Relaxed structures from a DFT study of interstitial H in amorphous In-Ga-Zn oxide (In:Ga:Zn = 5:1:6)

They can include metastable forms and reference structures, such as a clean host or a free molecule. Learned potentials proposed many of the starting structures, and made any amorphous part.

A periodic cell (Ga6HIn30O90Zn36, charge -1), relaxed in r2SCAN:
163
Lattice="12.7801 0 0 0 12.7801 0 0 0 12.7801" pbc="T T T"
Zn 11.712 1.582 0.001
Zn 1.95 5.844 0.2
Zn 8.195 7.002 0.162
O 2.317 10.102 0.236
Zn 9.703 4.008 0.323
O 12.148 9.823 0.308
O 7.318 12.726 0.529
O 5.534 9.606 0.614
In 11.69 6.246 0.721
O 4.212 12.743 0.731
Zn 4.35 8.115 0.818
O 10.878 12.706 0.874
In 8.854 1.079 1.237
O 0.304 2.299 1.247
O 5.407 2.759 1.192
Zn 6.826 4.066 1.294
In 5.723 11.596 1.429
O 0.751 5.506 1.677
O 8.474 3.052 1.757
O 8.076 7.894 1.81
In 8.612 9.845 1.763
O 10.838 4.586 1.94
Zn 2.465 10.036 2.246
O 11.159 7.531 2.294
O 1.268 8.514 2.342
In 12.126 9.353 2.366
Zn 12.657 3.902 2.569
Zn 1.146 1.227 2.681
O 6.614 5.296 2.747
O 4.359 7.643 2.713
Ga 5.027 1.984 2.796
O 10.317 10.419 2.762
O 4.197 10.64 2.809
O 7.054 10.682 2.867
Zn 10.766 12.353 2.923
O 1.837 11.865 3.011
O 3.162 1.528 3.126
Zn 7.76 6.739 3.231
O 5.701 0.301 3.258
O 9.055 0.456 3.264
In 9.382 3.951 3.391
In 1.464 6.632 3.407
In 5.585 9.172 3.409
O 2.921 5.16 3.454
O 12.373 0.284 3.611
In 4.864 5.81 3.672
Ga 10.979 6.733 3.926
In 3.737 12.352 3.946
O 0.783 2.853 3.993
Zn 7.418 12.284 4.045
O 4.99 3.227 4.14
O 12.411 5.635 4.238
O 9.314 5.942 4.177
O 12.405 10.158 4.308
In 2.811 3.307 4.371
O 6.72 7.734 4.532
Ga 0.678 11.671 4.473
O 7.943 3.08 4.627
O 10.779 3.045 4.714
Zn 10.469 9.877 4.826
Zn 12.324 1.611 5.102
O 1.881 7.612 5.224
O 11.042 8.035 5.211
O 8.6 10.399 5.193
In 9.221 1.615 5.309
O 5.14 9.884 5.377
Zn 0.516 8.971 5.642
O 1.954 10.442 5.565
In 6.35 3.74 5.733
O 4.998 5.363 5.703
Zn 3.359 9.04 5.759
O 7.741 0.105 5.911
O 10.508 0.066 5.92
In 11.954 4.527 5.993
Zn 8.784 6.185 6.042
In 7.208 9.085 6.004
O 3.86 12.61 6.012
O 0.539 12.667 6.059
O 3.01 2.764 6.316
Ga 9.224 11.601 6.464
O 1.088 4.936 6.824
O 12.334 2.598 6.872
O 7.5 5.102 6.947
O 10.81 10.306 6.894
Zn 5.108 11.256 6.903
O 10.457 5.611 7.044
O 8.656 7.892 7.06
Zn 5.344 6.308 7.215
O 3.781 7.711 7.172
In 2.105 11.822 7.222
Zn 11.857 11.968 7.193
In 1.901 6.746 7.311
In 10.804 8.075 7.331
In 4.246 1.501 7.37
O 9.104 2.271 7.408
O 6.09 2.505 7.426
O 0.245 8.224 7.489
In 1.484 2.967 7.638
O 6.366 9.854 7.725
In 7.49 0.945 7.979
O 3.557 10.469 8.017
Zn 10.945 1.994 8.108
In 8.947 4.298 8.235
O 8.689 11.811 8.212
O 5.571 12.745 8.207
O 2.196 0.901 8.322
Zn 4.856 8.805 8.406
O 11.498 0.289 8.806
Zn 7.795 7.555 8.8
O 5.921 6.973 8.863
O 0.812 11.145 8.881
Zn 12.671 9.438 9.087
Zn 7.443 10.664 9.084
O 3.786 2.824 9.211
H 1.146 3.425 9.32
O 10.526 3.407 9.469
O 2.695 6.248 9.451
O 10.974 8.431 9.482
O 12.461 5.83 9.624
O 8.787 6.029 9.612
Zn 9.905 12.362 9.687
Zn 5.682 2.981 9.769
O 7.597 3.543 9.859
In 2.738 10.175 9.912
Zn 0.203 0.05 10.028
O 8.437 0.82 10.04
O 8.057 9.049 9.993
Zn 5.038 12.405 10.046
Zn 2.829 1.315 10.102
Zn 3.099 4.375 10.198
In 10.664 6.418 10.42
Zn 1.111 6.827 10.441
O 4.495 8.992 10.359
In 12.397 3.91 10.474
O 1.214 8.911 10.541
Zn 9.155 2.521 10.629
In 4.48 6.88 10.649
O 3.241 12.041 10.605
O 5.058 4.799 10.71
O 6.484 11.291 10.664
In 7.112 5.351 10.837
O 5.645 1.342 10.922
O 10.731 11.155 10.947
O 12.723 1.959 11.12
In 9.804 9.295 11.141
Zn 7.244 0.196 11.431
O 1.684 4.437 11.597
In 6.514 9.374 11.571
O 6.514 7.224 11.735
O 11.14 4.888 11.944
O 0.499 12.207 11.878
O 2.778 1.567 11.986
O 10.042 7.436 12.168
O 0.457 7.216 12.34
O 9.844 2.142 12.398
Ga 0.963 8.996 12.437
Zn 1.391 2.742 12.502
O 3.407 6.961 12.474
O 8.413 9.968 12.538
Ga 11.684 11.518 12.485
Zn 4.69 1.654 12.584
In 2.483 12.21 12.58
O 8.005 5.027 12.719

A periodic cell (Ga6HIn30O90Zn36, charge -1), relaxed in HSE06:
163
Lattice="12.7801 0 0 0 12.7801 0 0 0 12.7801" pbc="T T T"
Zn 11.698 1.59 0.01
Zn 8.219 7.009 0.146
Zn 1.982 5.837 0.209
Zn 9.703 4.021 0.336
O 12.16 9.835 0.322
O 2.296 10.118 0.251
O 7.31 12.735 0.532
O 5.545 9.611 0.593
In 11.728 6.232 0.73
O 4.202 12.709 0.718
Zn 4.415 8.079 0.832
O 10.871 12.708 0.856
In 8.83 1.099 1.237
O 0.317 2.289 1.244
O 5.414 2.746 1.198
Zn 6.827 4.071 1.306
In 5.718 11.585 1.424
O 0.772 5.505 1.69
O 8.479 3.066 1.776
O 8.157 7.87 1.811
In 8.598 9.831 1.76
O 10.858 4.576 1.945
O 11.202 7.506 2.298
Zn 2.459 10.047 2.253
O 1.266 8.517 2.387
In 12.124 9.339 2.365
Zn 12.681 3.882 2.549
Zn 1.144 1.217 2.688
O 6.574 5.326 2.725
O 4.395 7.652 2.73
O 10.31 10.406 2.74
Ga 5.032 1.988 2.804
O 4.203 10.646 2.816
O 7.049 10.677 2.855
Zn 10.762 12.351 2.892
O 1.846 11.872 3.046
O 3.173 1.531 3.128
O 9.057 0.467 3.244
Zn 7.743 6.741 3.229
O 5.697 0.301 3.252
In 9.412 3.946 3.397
In 1.441 6.626 3.43
In 5.575 9.194 3.447
O 2.907 5.165 3.493
O 12.368 0.268 3.608
In 4.844 5.809 3.666
Ga 10.967 6.73 3.932
In 3.741 12.362 3.938
O 0.799 2.844 3.988
Zn 7.423 12.305 4.021
O 4.993 3.222 4.149
O 9.309 5.931 4.169
O 12.4 5.645 4.269
O 12.394 10.156 4.295
In 2.818 3.296 4.37
O 6.756 7.785 4.526
Ga 0.668 11.665 4.48
O 7.962 3.097 4.629
O 10.783 3.036 4.72
Zn 10.456 9.882 4.805
Zn 12.325 1.612 5.091
O 1.859 7.604 5.238
O 11.003 8.036 5.214
O 8.596 10.411 5.202
In 9.218 1.631 5.319
O 5.122 9.87 5.396
Zn 0.504 8.972 5.638
O 1.927 10.438 5.588
In 6.367 3.747 5.727
O 5.047 5.379 5.676
Zn 3.336 9.047 5.792
O 7.748 0.122 5.897
O 10.498 0.084 5.919
In 11.95 4.524 6.007
In 7.229 9.09 6.013
O 3.851 12.615 5.998
Zn 8.805 6.17 6.053
O 0.538 12.664 6.058
O 3.004 2.784 6.319
Ga 9.216 11.624 6.455
O 12.344 2.601 6.872
O 1.067 4.942 6.858
O 10.801 10.326 6.883
Zn 5.096 11.258 6.9
O 7.515 5.085 6.952
O 10.445 5.553 7.048
O 8.66 7.888 7.068
Zn 5.307 6.314 7.21
O 3.747 7.694 7.186
In 2.105 11.832 7.216
Zn 11.848 11.99 7.183
In 1.869 6.75 7.309
In 10.782 8.146 7.326
In 4.244 1.509 7.35
O 9.098 2.265 7.417
O 6.088 2.484 7.381
O 0.221 8.22 7.486
In 1.483 2.972 7.638
O 6.365 9.847 7.712
In 7.483 0.947 7.965
O 3.543 10.459 7.999
Zn 10.948 2.003 8.106
In 8.946 4.29 8.241
O 8.677 11.817 8.199
O 5.568 12.754 8.194
O 2.23 0.903 8.302
Zn 4.859 8.795 8.399
O 11.489 0.29 8.809
O 5.911 6.983 8.849
Zn 7.792 7.541 8.809
O 0.818 11.139 8.867
Zn 12.682 9.424 9.086
Zn 7.436 10.661 9.07
O 3.797 2.84 9.204
H 1.147 3.393 9.328
O 10.522 3.405 9.476
O 2.697 6.259 9.464
O 10.962 8.437 9.468
O 8.788 6.02 9.624
O 12.455 5.83 9.657
Zn 9.894 12.36 9.679
Zn 5.678 2.983 9.799
O 7.591 3.548 9.863
In 2.741 10.162 9.888
Zn 0.186 0.004 10.021
O 8.424 0.815 10.035
O 8.059 9.054 9.986
Zn 5.042 12.395 10.032
Zn 2.858 1.329 10.087
Zn 3.102 4.391 10.195
O 4.484 8.984 10.347
In 10.66 6.428 10.417
In 12.38 3.918 10.485
Zn 1.118 6.816 10.465
O 1.219 8.922 10.545
Zn 9.148 2.511 10.626
In 4.49 6.884 10.648
O 3.239 12.021 10.58
O 5.075 4.817 10.709
O 6.482 11.281 10.655
In 7.12 5.347 10.848
O 5.627 1.33 10.926
O 10.718 11.151 10.954
O 12.704 1.984 11.134
In 9.792 9.3 11.132
Zn 7.23 0.186 11.427
O 1.69 4.436 11.604
In 6.524 9.376 11.564
O 6.532 7.233 11.717
O 0.492 12.208 11.871
O 2.776 1.541 11.975
O 11.141 4.911 11.956
O 10.059 7.457 12.142
O 9.823 2.155 12.412
O 0.489 7.225 12.364
Ga 0.961 9.012 12.434
Zn 1.388 2.72 12.477
O 3.459 6.934 12.487
O 8.411 9.95 12.541
Ga 11.681 11.515 12.484
In 2.489 12.195 12.54
Zn 4.684 1.63 12.602
O 8.005 5.031 12.717

A periodic cell (Ga6HIn30O90Zn36, charge -1), relaxed in r2SCAN:
163
Lattice="12.7801 0 0 0 12.7801 0 0 0 12.7801" pbc="T T T"
Zn 1.899 2.563 0.101
Zn 11.787 1.495 0.226
Zn 8.247 6.934 0.165
Zn 9.862 3.978 0.328
O 12.079 10.038 0.298
O 7.18 0.159 0.424
Zn 2.32 5.34 0.395
O 4.322 0.015 0.524
O 5.486 9.465 0.685
In 11.787 6.242 0.771
Zn 4.317 7.964 0.773
H 4.075 3.527 1.011
O 10.681 12.651 1.007
O 3.12 3.715 1.087
In 8.86 1.064 1.233
O 0.307 2.387 1.274
O 5.608 2.745 1.269
Zn 7.004 4.078 1.354
In 5.689 11.569 1.372
O 0.884 5.609 1.706
O 8.631 3.048 1.784
O 8.361 7.811 1.81
O 1.316 8.807 1.797
In 8.555 9.81 1.775
O 10.922 4.63 1.946
Zn 2.432 10.404 1.9
In 12.085 9.451 2.317
O 11.391 7.525 2.398
O 6.583 5.441 2.591
Zn 1.137 1.223 2.687
Zn 12.771 4.051 2.711
O 4.09 7.574 2.685
O 4.142 10.708 2.701
O 10.219 10.377 2.841
O 6.956 10.643 2.816
Ga 5.105 2.014 2.882
In 1.867 6.924 3.051
O 1.832 11.954 3.059
Zn 10.66 12.325 3.097
O 5.716 0.289 3.23
O 3.259 1.543 3.171
Zn 7.827 6.742 3.233
O 8.931 0.435 3.266
In 5.387 9.152 3.342
In 9.51 3.956 3.435
O 12.343 0.248 3.607
O 2.948 5.239 3.66
In 4.921 5.762 3.708
In 3.755 12.375 3.938
O 0.841 2.793 3.992
Ga 11.096 6.695 3.995
Zn 7.36 12.229 4.035
O 5.074 3.307 4.181
O 9.363 5.961 4.206
O 12.355 5.433 4.315
O 6.59 7.722 4.35
O 12.383 10.143 4.257
In 2.841 3.326 4.365
Ga 0.668 11.635 4.506
O 7.961 3.157 4.639
O 10.774 2.933 4.752
Zn 10.383 9.808 4.814
O 1.777 7.757 4.886
Zn 12.337 1.6 5.057
O 8.429 10.293 5.174
In 9.157 1.588 5.293
O 11.104 8.011 5.282
O 4.944 9.696 5.353
Zn 0.386 8.856 5.622
O 5.152 5.453 5.746
Zn 3.173 8.874 5.695
O 1.836 10.384 5.677
O 10.359 12.671 5.715
O 7.645 0.115 5.904
In 6.412 3.783 5.855
In 7.053 8.935 5.962
O 3.909 12.476 5.972
In 11.993 4.465 6.101
Zn 8.857 6.099 6.085
O 0.492 12.626 6.085
O 3.072 2.802 6.321
Ga 9.045 11.529 6.406
O 12.373 2.514 6.849
O 10.676 10.259 6.841
Zn 5.016 11.148 6.927
O 7.619 5.036 7.049
O 8.577 7.835 7.041
Zn 11.71 11.934 7
O 10.51 5.571 7.139
In 4.274 1.391 7.248
O 1.046 4.803 7.166
Zn 4.94 6.406 7.257
O 3.398 7.68 7.312
In 2.03 11.676 7.311
O 9.132 2.216 7.418
In 10.716 8.129 7.384
O 6.045 2.525 7.546
O 0.178 8.221 7.545
In 1.52 2.763 7.691
O 6.213 9.733 7.677
In 1.592 6.641 7.859
In 7.49 0.929 8.004
O 2.408 0.779 8.109
Zn 10.998 1.972 8.115
O 8.546 11.706 8.168
O 5.599 12.698 8.181
In 9.061 4.259 8.315
O 3.545 10.536 8.305
Zn 4.612 8.831 8.49
O 11.374 0.172 8.642
O 5.768 7.029 8.829
Zn 7.702 7.439 8.785
Zn 7.266 10.576 9.035
O 0.817 11.154 9.076
O 3.601 2.834 9.246
Zn 12.729 9.391 9.216
O 10.674 3.343 9.528
O 10.959 8.433 9.504
Zn 9.854 12.204 9.546
Zn 5.659 2.991 9.636
O 0.696 2.177 9.673
O 12.688 5.885 9.682
O 8.857 6.031 9.654
O 2.722 6.177 9.675
Zn 0.097 0.085 9.848
O 7.705 3.48 9.879
O 8.515 0.772 10
Zn 2.551 1.383 10.008
O 7.941 8.988 9.972
Zn 4.961 12.501 10.01
Zn 3.142 4.325 10.339
In 2.741 10.345 10.29
In 10.804 6.432 10.434
In 12.567 3.911 10.504
O 4.461 8.976 10.516
Zn 9.247 2.448 10.649
O 1.277 8.906 10.64
O 6.35 11.256 10.643
O 3.135 12.391 10.643
O 5.15 4.724 10.679
In 4.562 6.825 10.682
O 5.739 1.384 10.805
Zn 1.284 6.827 10.841
In 7.214 5.25 10.879
O 10.549 11.084 10.919
In 9.677 9.228 11.137
Zn 7.332 0.039 11.292
O 1.636 4.153 11.61
In 6.436 9.322 11.58
O 12.669 0.094 11.799
O 6.53 7.135 11.761
O 11.271 4.878 11.926
O 10.029 7.415 12.145
O 0.24 7.372 12.347
O 10.013 2.118 12.393
O 3.33 6.828 12.445
Ga 11.439 11.635 12.42
O 8.293 10.005 12.547
Ga 0.893 9.105 12.565
In 2.338 12.747 12.606
Zn 5.425 1.466 12.664
O 8.134 4.965 12.728
O 2.161 10.578 12.661

A periodic cell (Ga6HIn30O90Zn36, charge -1), relaxed in HSE06:
163
Lattice="12.7801 0 0 0 12.7801 0 0 0 12.7801" pbc="T T T"
Zn 1.888 2.559 0.104
Zn 8.262 6.946 0.15
Zn 11.776 1.489 0.222
Zn 9.869 3.998 0.335
O 12.092 10.063 0.314
O 7.199 0.153 0.435
Zn 2.352 5.326 0.389
O 4.349 12.765 0.522
O 5.485 9.471 0.656
In 11.837 6.226 0.78
Zn 4.368 7.933 0.788
H 4.091 3.5 1.006
O 10.654 12.657 0.994
O 3.142 3.698 1.067
In 8.854 1.086 1.241
O 0.304 2.371 1.275
O 5.621 2.744 1.288
Zn 7.013 4.089 1.369
In 5.695 11.541 1.374
O 0.92 5.61 1.715
O 8.639 3.062 1.805
O 8.405 7.789 1.81
O 1.318 8.823 1.802
In 8.536 9.781 1.775
O 10.937 4.634 1.947
Zn 2.43 10.423 1.909
In 12.078 9.432 2.311
O 11.428 7.502 2.404
O 6.559 5.465 2.579
Zn 1.118 1.209 2.693
Zn 0.001 4.049 2.724
O 4.109 7.558 2.699
O 4.15 10.706 2.712
O 10.209 10.357 2.818
O 6.952 10.63 2.812
Ga 5.114 2.018 2.898
In 1.896 6.929 3.041
O 1.846 11.961 3.091
Zn 10.653 12.313 3.058
O 5.716 0.291 3.237
O 3.276 1.547 3.183
Zn 7.815 6.748 3.235
O 8.937 0.445 3.26
In 9.53 3.959 3.444
In 5.366 9.154 3.386
O 12.336 0.221 3.602
O 2.939 5.223 3.68
In 4.906 5.71 3.698
In 3.765 12.383 3.935
O 0.849 2.778 3.993
Ga 11.09 6.689 4
Zn 7.369 12.241 4.019
O 5.078 3.309 4.197
O 9.359 5.955 4.204
O 12.376 10.138 4.236
O 12.324 5.411 4.335
O 6.637 7.789 4.349
In 2.838 3.307 4.373
Ga 0.661 11.621 4.511
O 10.768 2.914 4.742
O 7.974 3.175 4.651
O 1.762 7.771 4.848
Zn 10.382 9.814 4.802
Zn 12.322 1.588 5.043
O 8.437 10.312 5.185
In 9.15 1.6 5.298
O 11.088 8.007 5.288
O 4.914 9.678 5.373
Zn 0.368 8.841 5.613
O 5.217 5.484 5.72
Zn 3.137 8.873 5.716
O 1.801 10.379 5.702
O 10.354 12.7 5.729
O 7.651 0.129 5.898
In 6.43 3.792 5.865
In 7.081 8.951 5.97
O 3.907 12.488 5.962
In 11.986 4.454 6.114
Zn 8.879 6.088 6.1
O 0.493 12.624 6.078
O 3.064 2.813 6.331
Ga 9.046 11.555 6.401
O 12.366 2.51 6.839
O 10.681 10.279 6.828
Zn 4.997 11.149 6.925
O 8.589 7.837 7.046
Zn 11.707 11.96 7.001
O 7.63 5.03 7.061
O 10.5 5.507 7.145
In 4.27 1.398 7.242
O 1.023 4.795 7.197
Zn 4.887 6.404 7.236
O 3.352 7.652 7.316
In 2.022 11.683 7.309
O 9.122 2.215 7.426
In 10.701 8.19 7.383
O 6.042 2.514 7.524
O 0.164 8.203 7.547
In 1.502 2.749 7.675
O 6.211 9.736 7.659
In 1.556 6.625 7.891
In 7.486 0.928 7.994
O 2.407 0.785 8.092
Zn 10.993 1.981 8.116
O 8.54 11.71 8.159
O 5.594 12.711 8.176
In 9.055 4.25 8.326
O 3.524 10.518 8.284
Zn 4.609 8.821 8.472
O 11.365 0.181 8.648
O 5.746 7.035 8.803
Zn 7.689 7.424 8.782
Zn 7.258 10.576 9.02
O 0.811 11.157 9.058
Zn 12.738 9.383 9.212
O 3.626 2.825 9.261
O 10.677 3.346 9.538
O 10.947 8.439 9.49
Zn 9.847 12.208 9.542
O 0.702 2.208 9.655
Zn 5.665 2.985 9.655
O 12.681 5.908 9.697
O 8.853 6.024 9.662
O 2.713 6.183 9.685
Zn 0.082 0.075 9.849
O 7.706 3.488 9.889
O 8.507 0.772 9.994
Zn 2.551 1.385 9.992
O 7.928 8.988 9.958
Zn 4.978 12.513 10.014
Zn 3.146 4.327 10.333
In 2.748 10.339 10.269
In 10.793 6.44 10.43
In 12.572 3.933 10.492
O 4.455 8.972 10.498
Zn 9.248 2.44 10.649
O 6.357 11.252 10.637
O 3.142 12.372 10.615
O 5.163 4.742 10.668
In 4.569 6.827 10.668
O 1.277 8.931 10.654
O 5.751 1.381 10.829
In 7.218 5.247 10.888
Zn 1.286 6.844 10.859
O 10.506 11.08 10.934
In 9.651 9.228 11.118
Zn 7.334 0.032 11.297
O 1.632 4.153 11.605
In 6.43 9.323 11.564
O 6.535 7.14 11.741
O 12.615 0.102 11.78
O 11.289 4.901 11.925
O 10.029 7.435 12.112
O 9.997 2.14 12.409
O 3.376 6.809 12.447
O 0.265 7.391 12.376
Ga 11.416 11.634 12.419
Ga 0.899 9.132 12.581
O 8.279 9.964 12.553
In 2.387 12.744 12.583
Zn 5.452 1.448 12.695
O 8.134 4.971 12.727
O 2.165 10.598 12.671

A periodic cell (Ga6In30O90Zn36), relaxed in r2SCAN:
162
Lattice="12.7801 0 0 0 12.7801 0 0 0 12.7801" pbc="T T T"
O 3.887 6.392 0.041
Zn 11.893 1.431 0.122
Zn 8.231 7.06 0.124
Zn 9.812 3.974 0.293
O 12.074 10.001 0.309
O 7.159 0.198 0.425
Zn 1.51 3.642 0.512
O 4.031 0.263 0.588
O 5.46 9.641 0.596
O 0.903 1.734 0.841
In 11.91 6.045 0.794
Zn 4.764 7.883 0.751
Zn 4.087 4.687 0.982
O 10.766 12.667 0.971
In 8.894 1.032 1.167
O 5.442 3.059 1.316
In 5.593 11.764 1.254
Zn 7.047 4.137 1.382
O 8.63 3.026 1.714
O 0.934 5.232 1.706
O 1.359 8.712 1.708
In 8.532 9.938 1.688
O 8.025 7.976 1.762
Zn 2.484 10.304 1.887
O 10.973 4.48 1.974
In 12.084 9.337 2.289
O 11.416 7.392 2.368
O 4.17 10.784 2.629
Zn 1.197 1.19 2.735
In 2.096 6.847 2.698
O 4.245 7.692 2.68
O 6.947 10.78 2.735
Ga 5.127 2.079 2.845
O 6.722 5.369 2.793
O 10.233 10.354 2.791
O 3.398 5.047 2.951
O 1.833 11.91 3.031
O 5.713 0.352 3.099
O 3.25 1.628 3.086
Zn 12.63 4.148 3.06
Zn 10.706 12.317 3.069
O 8.982 0.445 3.208
Zn 7.926 6.823 3.205
In 5.494 9.309 3.318
In 9.459 3.943 3.422
O 12.376 0.266 3.616
In 5.095 6.075 3.814
In 3.749 12.445 3.835
O 0.906 2.813 3.919
Ga 11.107 6.703 4.034
Zn 7.355 12.31 3.964
O 9.381 5.969 4.188
O 12.417 10.077 4.196
In 2.933 3.408 4.31
O 5.084 3.055 4.38
O 6.601 7.723 4.368
O 12.351 5.472 4.484
Ga 0.687 11.567 4.495
O 7.957 3.159 4.633
O 1.876 7.669 4.582
O 10.804 2.951 4.723
Zn 10.379 9.84 4.781
Zn 12.365 1.598 5.082
O 8.399 10.3 5.15
In 9.168 1.599 5.266
O 11.1 8.041 5.27
O 4.928 9.666 5.33
Zn 0.469 8.698 5.523
Zn 3.163 8.777 5.619
O 4.921 5.404 5.743
O 1.833 10.294 5.682
O 10.349 12.697 5.711
O 7.617 0.148 5.84
In 6.386 3.814 5.839
O 3.897 12.458 5.867
In 7.034 8.964 5.995
Zn 8.825 6.139 6.071
O 0.486 12.564 6.067
O 2.981 2.84 6.252
In 11.951 4.484 6.252
Ga 9.007 11.556 6.375
O 10.619 10.299 6.795
O 12.406 2.511 6.861
Zn 4.97 11.151 6.88
In 4.26 1.408 7.046
O 7.533 5.097 7.003
O 8.554 7.859 7.044
Zn 11.689 11.931 7.011
O 10.414 5.557 7.159
O 1.005 4.856 7.272
Zn 4.809 6.397 7.277
O 3.273 7.688 7.346
In 2.022 11.658 7.295
O 9.07 2.252 7.379
In 10.689 8.209 7.368
O 0.146 8.224 7.5
O 5.956 2.588 7.568
O 6.134 9.767 7.676
In 1.571 2.864 7.766
O 2.476 0.799 8.037
In 7.431 0.979 7.971
Zn 10.941 1.946 8.029
In 1.484 6.665 8.125
O 8.489 11.774 8.135
O 5.543 12.746 8.118
In 8.96 4.296 8.308
O 3.553 10.641 8.404
Zn 4.519 8.852 8.518
O 11.293 0.175 8.642
O 5.681 7.082 8.802
Zn 7.616 7.507 8.788
Zn 7.125 10.736 9.007
O 0.781 11.173 9.014
Zn 12.718 9.402 9.206
O 3.343 3.055 9.256
O 10.584 3.304 9.451
O 10.912 8.52 9.469
Zn 5.511 3.087 9.566
O 12.552 5.942 9.625
O 8.785 6.093 9.638
Zn 9.745 12.278 9.572
O 0.622 2.109 9.701
Zn 0.079 0.095 9.777
Zn 2.542 1.433 9.914
O 7.703 3.498 9.895
O 2.673 6.186 9.891
O 7.853 9.121 9.896
Zn 4.776 12.583 9.915
O 8.364 0.8 10.022
In 12.365 3.897 10.371
In 2.684 10.401 10.358
In 10.726 6.549 10.455
Zn 9.211 2.43 10.638
O 5.209 4.751 10.633
O 4.367 8.964 10.561
O 6.179 11.392 10.615
In 4.538 6.804 10.732
O 1.22 8.959 10.656
O 2.945 12.529 10.744
O 5.452 1.509 10.812
Zn 3.051 4.239 10.765
In 7.221 5.277 10.902
O 10.575 11.169 10.889
In 9.599 9.351 11.041
Zn 1.166 6.424 11.087
Zn 7.021 0.294 11.308
In 6.387 9.444 11.506
O 1.161 4.448 11.566
O 6.521 7.244 11.749
O 0.05 12.727 11.783
O 11.107 4.938 11.901
O 9.924 7.579 12.089
O 10.144 2.114 12.348
O 0.18 7.346 12.395
Ga 11.472 11.585 12.411
Zn 4.674 1.947 12.546
Ga 0.862 9.08 12.516
O 8.264 10.137 12.47
O 3.308 3.352 12.567
O 2.116 10.597 12.692
In 2.075 12.749 12.696
O 8.118 5.061 12.777
